Relaxed structures from a DFT study of the reaction As2(g) → As2* (adsorption of a growth species) on clean Ge(001)-2×1

They can include metastable forms and reference structures, such as a clean host or a free molecule. Learned potentials proposed many of the starting structures, and made any amorphous part.

A slab (As2Ge112H32), relaxed in r2SCAN+rVV10 with the first 64 atoms held:
146
Lattice="16.001 0 0 0 16.001 0 0 0 25" pbc="T T F"
H 2 0.829 6
H 6 0.829 6
H 10.001 0.829 6
H 14.001 0.829 6
H 2 3.171 6
H 6 3.171 6
H 10.001 3.171 6
H 14.001 3.171 6
H 2 4.829 6
H 6 4.829 6
H 10.001 4.829 6
H 14.001 4.829 6
H 2 7.171 6
H 6 7.171 6
H 10.001 7.171 6
H 14.001 7.171 6
H 2 8.83 6
H 6 8.83 6
H 10.001 8.83 6
H 14.001 8.83 6
H 2 11.172 6
H 6 11.172 6
H 10.001 11.172 6
H 14.001 11.172 6
H 2 12.83 6
H 6 12.83 6
H 10.001 12.83 6
H 14.001 12.83 6
H 2 15.172 6
H 6 15.172 6
H 10.001 15.172 6
H 14.001 15.172 6
Ge 2 2 7
Ge 6 2 7
Ge 10.001 2 7
Ge 14.001 2 7
Ge 2 6 7
Ge 6 6 7
Ge 10.001 6 7
Ge 14.001 6 7
Ge 2 10.001 7
Ge 6 10.001 7
Ge 10.001 10.001 7
Ge 14.001 10.001 7
Ge 2 14.001 7
Ge 6 14.001 7
Ge 10.001 14.001 7
Ge 14.001 14.001 7
Ge 0 2 8.414
Ge 4 2 8.414
Ge 8.001 2 8.414
Ge 12.001 2 8.414
Ge 0 6 8.414
Ge 4 6 8.414
Ge 8.001 6 8.414
Ge 12.001 6 8.414
Ge 0 10.001 8.414
Ge 4 10.001 8.414
Ge 8.001 10.001 8.414
Ge 12.001 10.001 8.414
Ge 0 14.001 8.414
Ge 4 14.001 8.414
Ge 8.001 14.001 8.414
Ge 12.001 14.001 8.414
Ge 7.987 0 9.821
Ge 12.079 0.003 9.832
Ge 15.987 0 9.828
Ge 3.998 4 9.819
Ge 7.936 4.001 9.816
Ge 12.039 4 9.825
Ge 15.948 4 9.827
Ge 4.036 8.005 9.815
Ge 7.987 8.001 9.822
Ge 12.079 7.997 9.832
Ge 15.988 8.001 9.828
Ge 4.006 12 9.82
Ge 7.933 12.001 9.825
Ge 12.019 12 9.832
Ge 15.94 12.001 9.823
Ge 4.036 15.996 9.815
Ge 9.982 4 11.116
Ge 10.04 8.006 11.141
Ge 1.968 11.999 11.147
Ge 9.965 12.001 11.147
Ge 10.04 15.996 11.14
Ge 2.018 0.012 11.162
Ge 1.967 3.999 11.161
Ge 2.018 7.988 11.162
Ge 5.965 4 11.304
Ge 13.989 4.001 11.349
Ge 6.012 8.024 11.289
Ge 5.963 12 11.322
Ge 13.979 12.001 11.34
Ge 6.012 15.977 11.289
Ge 14.043 0.015 11.356
Ge 14.043 7.986 11.356
Ge 10.011 2.016 12.514
Ge 2.021 5.995 12.548
Ge 10.013 5.984 12.513
Ge 1.998 10.002 12.534
Ge 10.007 9.997 12.544
Ge 1.998 13.998 12.531
Ge 10.006 14.005 12.543
Ge 2.022 2.004 12.552
Ge 5.93 1.97 12.717
Ge 5.928 6.029 12.719
Ge 14.057 2.021 12.841
Ge 14.057 5.981 12.842
Ge 5.979 10.002 12.777
Ge 14.027 9.999 12.803
Ge 5.978 13.999 12.778
Ge 14.026 14.004 12.805
Ge 8.019 1.994 13.995
Ge 8.02 6.003 13.993
Ge 3.905 1.906 14.098
Ge 11.913 1.877 14.136
Ge 3.902 6.095 14.097
Ge 11.914 6.132 14.138
Ge 3.908 9.866 14.132
Ge 11.929 9.883 14.131
Ge 8.064 10.144 14.114
Ge 8.065 13.854 14.115
Ge 3.906 14.136 14.13
Ge 11.927 14.127 14.131
Ge 0.158 2.178 14.201
Ge 0.16 5.823 14.199
Ge 0.109 10.124 14.153
Ge 0.111 13.877 14.15
Ge 1.032 0.013 14.905
Ge 1.032 7.987 14.906
Ge 8.985 8.043 14.926
Ge 3.021 12.001 14.919
Ge 11.013 12.004 14.918
Ge 8.984 15.955 14.926
Ge 11.049 4.004 15
Ge 3.439 4.002 15.293
Ge 8.477 4 15.33
Ge 3.418 0.03 15.714
Ge 11.376 0 15.744
Ge 3.418 7.97 15.714
Ge 11.377 8.009 15.744
Ge 8.616 11.999 15.733
Ge 0.635 12.001 15.759
Ge 0.827 4.001 15.875
As 4.884 4.009 17.342
As 7.118 4.024 17.445

A slab (As2Ge112H32), relaxed in r2SCAN+rVV10 with the first 64 atoms held:
146
Lattice="16.001 0 0 0 16.001 0 0 0 25" pbc="T T F"
H 2 0.829 6
H 6 0.829 6
H 10.001 0.829 6
H 14.001 0.829 6
H 2 3.171 6
H 6 3.171 6
H 10.001 3.171 6
H 14.001 3.171 6
H 2 4.829 6
H 6 4.829 6
H 10.001 4.829 6
H 14.001 4.829 6
H 2 7.171 6
H 6 7.171 6
H 10.001 7.171 6
H 14.001 7.171 6
H 2 8.83 6
H 6 8.83 6
H 10.001 8.83 6
H 14.001 8.83 6
H 2 11.172 6
H 6 11.172 6
H 10.001 11.172 6
H 14.001 11.172 6
H 2 12.83 6
H 6 12.83 6
H 10.001 12.83 6
H 14.001 12.83 6
H 2 15.172 6
H 6 15.172 6
H 10.001 15.172 6
H 14.001 15.172 6
Ge 2 2 7
Ge 6 2 7
Ge 10.001 2 7
Ge 14.001 2 7
Ge 2 6 7
Ge 6 6 7
Ge 10.001 6 7
Ge 14.001 6 7
Ge 2 10.001 7
Ge 6 10.001 7
Ge 10.001 10.001 7
Ge 14.001 10.001 7
Ge 2 14.001 7
Ge 6 14.001 7
Ge 10.001 14.001 7
Ge 14.001 14.001 7
Ge 0 2 8.414
Ge 4 2 8.414
Ge 8.001 2 8.414
Ge 12.001 2 8.414
Ge 0 6 8.414
Ge 4 6 8.414
Ge 8.001 6 8.414
Ge 12.001 6 8.414
Ge 0 10.001 8.414
Ge 4 10.001 8.414
Ge 8.001 10.001 8.414
Ge 12.001 10.001 8.414
Ge 0 14.001 8.414
Ge 4 14.001 8.414
Ge 8.001 14.001 8.414
Ge 12.001 14.001 8.414
Ge 4.067 0 9.825
Ge 7.995 0 9.82
Ge 12.061 0 9.823
Ge 15.982 0 9.832
Ge 4.014 4 9.822
Ge 7.964 3.996 9.815
Ge 12.014 4 9.828
Ge 15.923 4.004 9.832
Ge 4.066 8 9.816
Ge 8.003 8.001 9.82
Ge 12.054 8 9.827
Ge 15.963 8.001 9.825
Ge 4.014 12.001 9.822
Ge 7.964 12.005 9.815
Ge 12.015 12 9.828
Ge 15.923 11.998 9.832
Ge 2.036 0.001 11.146
Ge 10.033 0.001 11.147
Ge 1.96 3.995 11.142
Ge 2.02 8.003 11.116
Ge 1.961 12.007 11.142
Ge 9.982 4.011 11.162
Ge 10.035 8.002 11.162
Ge 9.983 11.989 11.161
Ge 6.037 0 11.322
Ge 14.023 0 11.34
Ge 5.989 3.976 11.29
Ge 6.037 8.001 11.305
Ge 14.013 8 11.349
Ge 5.989 12.025 11.29
Ge 13.959 4.014 11.357
Ge 13.959 11.986 11.356
Ge 1.995 2.003 12.544
Ge 10.003 1.998 12.534
Ge 1.989 6.019 12.514
Ge 9.98 6.004 12.548
Ge 1.99 9.986 12.515
Ge 1.996 13.999 12.543
Ge 10.003 14.004 12.53
Ge 9.979 9.998 12.551
Ge 6.073 5.971 12.719
Ge 6.072 10.031 12.717
Ge 6.022 1.999 12.777
Ge 13.975 2.002 12.803
Ge 13.946 6.02 12.843
Ge 13.946 9.98 12.842
Ge 6.022 14.003 12.779
Ge 13.975 13.998 12.805
Ge 3.982 5.998 13.994
Ge 3.983 10.006 13.995
Ge 3.936 1.856 14.115
Ge 0.073 2.117 14.13
Ge 8.092 2.134 14.131
Ge 0.087 5.869 14.14
Ge 8.099 5.905 14.097
Ge 0.088 10.122 14.138
Ge 8.097 10.095 14.098
Ge 0.073 13.873 14.132
Ge 8.095 13.865 14.129
Ge 3.936 14.148 14.116
Ge 11.89 14.124 14.149
Ge 11.891 1.877 14.152
Ge 11.841 6.178 14.199
Ge 11.842 9.822 14.2
Ge 8.98 0 14.919
Ge 3.017 3.958 14.924
Ge 10.969 4.014 14.905
Ge 3.018 12.045 14.926
Ge 10.968 11.986 14.905
Ge 0.987 15.996 14.92
Ge 0.951 7.996 15.005
Ge 3.525 8.002 15.332
Ge 8.567 8 15.292
Ge 3.385 0.002 15.736
Ge 0.626 3.99 15.743
Ge 8.583 4.03 15.714
Ge 0.627 12 15.744
Ge 8.583 11.971 15.714
Ge 11.366 -0.001 15.759
Ge 11.176 8.001 15.871
As 7.124 8.002 17.342
As 4.89 7.982 17.445
